Relaxed structures from a DFT study of perovskite SrTiO3; (111) film clamped to the lattice of BaSnO3

They can include metastable forms, forms that only their symmetry keeps from distorting, and reference structures, such as a clean host or a free molecule. Many lattices were held, and may come from another functional. Learned potentials proposed many of the starting structures, and made any amorphous part.

A crystal, started in the perovskite structure (SrTiO3), loosely relaxed in PBEsol while clamped as a (111) film:
{"group": "Cm", "cell": {"a": 5.555, "b": 5.829, "c": 4.012, "beta": 94.32}, "sites": [["O", "2a", 0.4821, 0, 0.0152], ["O", "4b", 0.2331, 0.2538, 0.517], ["Sr", "2a", 0.0171, 0, 0.9602], ["Ti", "2a", 0.0173, 0.5, 0.4731]]}

A crystal, started in the perovskite structure (12 O, 4 Sr and 4 Ti atoms), loosely relaxed in PBEsol while clamped as a (111) film:
20
Lattice="3.916 3.8827 -0.1873 4.122 -4.122 0 0.206 0.2393 -8.0567" pbc="T T T"
Sr 8.167 -0.009 -8.029
Sr 4.193 0.085 -7.983
O 4.243 2.061 -6.356
O 2.284 0.105 -6.169
O 6.297 -0.021 -6.105
O 4.34 -1.967 -5.966
Ti 6.176 -1.937 -5.962
Ti 2.143 -1.799 -5.893
O 2.311 2.015 -4.151
O 2.113 -1.81 -4.06
Sr 8.082 -0.114 -4.036
Sr 4.029 0.022 -3.925
O 6.163 -0.048 -2.263
O 4.235 -2.003 -2.214
O 2.14 0.071 -2.012
Ti 5.982 1.823 -2.035
O 4.13 1.973 -2.023
Ti 6.07 -2.165 -1.947
O 6.026 -2.053 -0.119
O 2.312 -2.121 -0.029

A crystal, started in the perovskite structure (12 O, 4 Sr and 4 Ti atoms), relaxed in PBEsol while clamped as a (111) film:
20
Lattice="3.8812 3.9313 -0.1901 4.122 -4.122 0 0.2407 0.1907 -8.0538" pbc="T T T"
Sr 8.119 0.026 -8.111
Sr 4.118 0.169 -8.064
O 4.217 2.095 -6.356
O 6.162 -0.112 -6.238
O 2.396 -0.019 -6.069
Ti 6.039 2.068 -6.125
O 4.337 -2.196 -5.994
Ti 6.16 -1.967 -6.022
O 6.041 1.852 -4.27
O 2.276 2.022 -4.178
Sr 7.999 -0.022 -4.132
Sr 3.997 0.026 -3.989
O 4.217 -2.027 -2.234
O 6.277 -0.21 -2.137
O 2.04 -0.112 -2.116
O 4.096 1.735 -2.062
Ti 5.919 1.965 -2.09
Ti 6.039 -2.054 -2.003
O 2.276 -2.1 -0.056
O 1.919 1.852 -0.148

A crystal, started in the perovskite structure (12 O, 4 Sr and 4 Ti atoms), relaxed in r2SCAN+rVV10 while clamped as a (111) film:
20
Lattice="3.8967 3.9316 -0.189 4.121 -4.121 0 0.2243 0.1894 -8.0529" pbc="T T T"
Sr 8.145 0.017 -8.132
Sr 4.136 0.145 -8.071
O 4.212 2.081 -6.326
O 6.166 -0.107 -6.202
O 2.359 -0.014 -6.09
Ti 6.041 2.066 -6.126
O 4.324 -2.169 -6.008
Ti 6.153 -1.97 -6.022
O 6.053 1.887 -4.264
O 2.247 1.999 -4.171
Sr 8.033 -0.044 -4.139
Sr 4.024 0.017 -4.011
O 4.212 -2.04 -2.205
O 6.255 -0.203 -2.158
O 2.045 -0.107 -2.081
O 4.099 1.763 -2.076
Ti 5.929 1.962 -2.09
Ti 6.041 -2.055 -2.006
O 2.247 -2.122 -0.05
O 1.932 1.887 -0.143

A crystal, started in the perovskite structure (SrTiO3), relaxed in LDA while clamped as a (111) film:
{"group": "Cc", "cell": {"a": 9.285, "b": 5.777, "c": 5.48, "beta": 121.45}, "sites": [["O", "4a", 0.0109, 0.4995, 0.4855], ["O", "4a", 0.2467, 0.2173, 0.9752], ["O", "4a", 0.4809, 0.4945, 0.4631], ["Sr", "4a", 0.2712, 0.2442, 0.531], ["Ti", "4a", 0.0163, 0.2488, 0.7758]]}
